Relaxed structures: La2Si2O7

In La2Si2O7, one O atom in 28 (site 1 of 14) was replaced by P, S or Se. All runs used one cell of 44 atoms, in which the atoms and the lattice relaxed.

La2Si2O7 (P1), relaxed in HSE06:
44
Lattice="-0.1051 3.873 -6.2512 6.4898 -3.0691 -6.28 -6.9155 -6.9509 -0.0129" pbc="T T T"
O 1.274 -3.913 -11.962
O 3.346 -1.475 -11.87
Si 3.504 -2.026 -10.313
O -0.77 -5.591 -10.221
O 2.092 -2.228 -9.575
La 1.667 -4.626 -9.476
La 0.08 -1.01 -9.538
Si -1.706 -4.51 -9.441
O 4.441 -1.114 -9.407
O -0.608 -3.507 -8.745
O -2.807 -5.24 -8.53
O 1.212 -6.505 -7.928
O 1.372 0.441 -7.908
O -4.954 -3.79 -7.181
O 1.801 -3.786 -7.189
La 3.64 -0.457 -7.189
O -0.863 -7.709 -7.093
O -0.702 -0.763 -7.072
Si 0.386 -6.787 -6.52
Si 0.547 0.159 -6.499
La -0.273 -3.085 -6.295
O -2.71 -2.773 -6.228
O 4.045 -2.769 -6.236
Si 2.834 -3.799 -5.957
Si -3.921 -3.804 -5.949
O -0.129 -5.505 -5.685
O 1.54 -0.839 -5.69
O 0.031 1.442 -5.664
O -3.304 -5.353 -5.611
O -4.834 -3.514 -4.63
O 1.921 -3.509 -4.638
O -2.514 -7.429 -4.262
O -2.354 -0.483 -4.241
Si -3.147 -5.903 -4.054
O -0.505 -2.517 -3.949
O -4.558 -6.106 -3.315
La -6.57 -4.888 -3.279
La 1.932 -1.552 -3.204
Si -1.44 -1.436 -3.169
O -2.209 -4.991 -3.148
O -0.342 -0.434 -2.473
O -2.542 -2.167 -2.258
La -3.01 -4.335 -0.93
La -0.007 -0.012 -0.023

P substituting for O (site 1 of 14) in La2Si2O7 (P1), 1 in 28, spin-polarized, relaxed in HSE06:
44
Lattice="-0.1292 3.9077 -6.2322 6.5341 -3.3097 -6.3686 -6.8122 -7.0596 -0.0699" pbc="T T T"
O 1.62 -4.195 -12.085
O 3.427 -1.606 -11.873
O -0.667 -5.708 -10.387
Si 3.555 -2.235 -10.337
O 2.119 -2.459 -9.652
La 1.669 -4.886 -9.566
Si -1.598 -4.641 -9.578
La 0.179 -1.098 -9.52
O 4.49 -1.318 -9.418
O -0.534 -3.62 -8.858
O -2.723 -5.413 -8.715
O 1.427 -6.983 -8.154
O 1.539 0.366 -7.898
O -0.522 -8.417 -7.313
O 1.745 -4.151 -7.193
O -4.924 -3.896 -7.212
La 3.865 -0.46 -7.193
O -0.6 -0.763 -7.148
Si 0.642 -7.389 -6.764
Si 0.683 0.088 -6.52
La -0.186 -2.985 -6.32
O 3.986 -2.946 -6.34
La -0.296 3.664 -6.255
O -2.651 -2.864 -6.242
P -0.582 -5.792 -6.036
Si 2.824 -4.017 -6
Si -3.9 -3.862 -5.968
O 1.584 -0.992 -5.721
O 0.105 1.317 -5.659
O -3.362 -5.446 -5.623
O 1.905 -3.678 -4.687
O -4.835 -3.568 -4.657
O -2.417 -7.561 -4.391
O -2.312 -0.44 -4.225
Si -3.063 -6.037 -4.105
O -0.485 -2.56 -3.973
O -4.464 -6.317 -3.371
La -6.423 -5.096 -3.351
O -2.132 -5.135 -3.174
La 1.978 -1.636 -3.201
Si -1.421 -1.469 -3.201
O -0.314 -0.505 -2.479
O -2.521 -2.187 -2.274
La -2.86 -4.345 -0.956

P substituting for O (site 1 of 14) in La2Si2O7 (P1), 1 in 28, spin-polarized, relaxed in PBEsol:
44
Lattice="-0.1348 3.891 -6.201 6.5131 -3.3004 -6.3334 -6.7757 -7.015 -0.0674" pbc="T T T"
O 1.61 -4.19 -11.995
O 3.426 -1.616 -11.841
O -0.645 -5.704 -10.314
Si 3.548 -2.23 -10.289
O 2.109 -2.449 -9.586
La 1.671 -4.865 -9.514
Si -1.583 -4.62 -9.516
La 0.18 -1.093 -9.467
O 4.487 -1.296 -9.374
O -0.517 -3.577 -8.812
O -2.722 -5.382 -8.646
O 1.437 -6.941 -8.101
O 1.546 0.371 -7.864
O -0.537 -8.365 -7.261
O 1.721 -4.144 -7.168
O -4.918 -3.849 -7.19
La 3.848 -0.472 -7.156
O -0.612 -0.744 -7.112
Si 0.636 -7.332 -6.7
Si 0.686 0.098 -6.479
La -0.17 -2.953 -6.286
O 3.98 -2.921 -6.33
O -2.619 -2.828 -6.223
La -0.299 3.654 -6.214
P -0.597 -5.727 -6
Si 2.821 -4.005 -5.98
Si -3.878 -3.829 -5.949
O 1.585 -1.006 -5.685
O -3.344 -5.43 -5.629
O 0.106 1.328 -5.605
O 1.905 -3.669 -4.654
O -4.803 -3.551 -4.618
O -2.399 -7.539 -4.391
O -2.307 -0.455 -4.226
Si -3.035 -6.001 -4.094
O -0.462 -2.568 -3.937
O -4.439 -6.277 -3.344
La -6.389 -5.053 -3.318
O -2.106 -5.084 -3.161
La 1.965 -1.63 -3.192
Si -1.413 -1.467 -3.176
O -0.301 -0.484 -2.466
O -2.523 -2.177 -2.239
La -2.852 -4.332 -0.948

P substituting for O (site 1 of 14) in La2Si2O7 (P1), 1 in 28, spin-polarized, relaxed in r2SCAN:
44
Lattice="-0.1275 3.9078 -6.2273 6.5551 -3.3186 -6.3714 -6.8208 -7.0581 -0.0669" pbc="T T T"
O 1.632 -4.209 -12.064
O 3.45 -1.611 -11.88
O -0.663 -5.716 -10.384
Si 3.58 -2.242 -10.342
La 1.688 -4.896 -9.566
Si -1.593 -4.645 -9.577
O 2.148 -2.461 -9.642
La 0.192 -1.105 -9.514
O 4.518 -1.316 -9.43
O -0.53 -3.617 -8.858
O -2.718 -5.411 -8.704
O 1.441 -6.987 -8.139
O 1.547 0.369 -7.889
O -0.515 -8.429 -7.298
O 1.757 -4.16 -7.198
O -4.938 -3.893 -7.204
La 3.874 -0.474 -7.19
O -0.597 -0.762 -7.139
Si 0.651 -7.4 -6.75
Si 0.692 0.082 -6.512
La -0.186 -2.996 -6.327
O 3.992 -2.943 -6.346
La -0.316 3.647 -6.25
O -2.655 -2.867 -6.241
P -0.567 -5.796 -6.032
Si 2.836 -4.024 -6.003
Si -3.907 -3.866 -5.965
O 1.598 -1 -5.716
O -3.369 -5.454 -5.628
O 0.111 1.306 -5.644
O 1.923 -3.688 -4.685
O -4.829 -3.574 -4.643
O -2.415 -7.564 -4.398
O -2.312 -0.442 -4.237
Si -3.059 -6.036 -4.107
O -0.484 -2.564 -3.972
O -4.452 -6.31 -3.353
La -6.428 -5.094 -3.34
O -2.123 -5.125 -3.187
La 1.984 -1.638 -3.206
Si -1.419 -1.467 -3.205
O -0.312 -0.494 -2.49
O -2.514 -2.175 -2.261
La -2.863 -4.353 -0.953
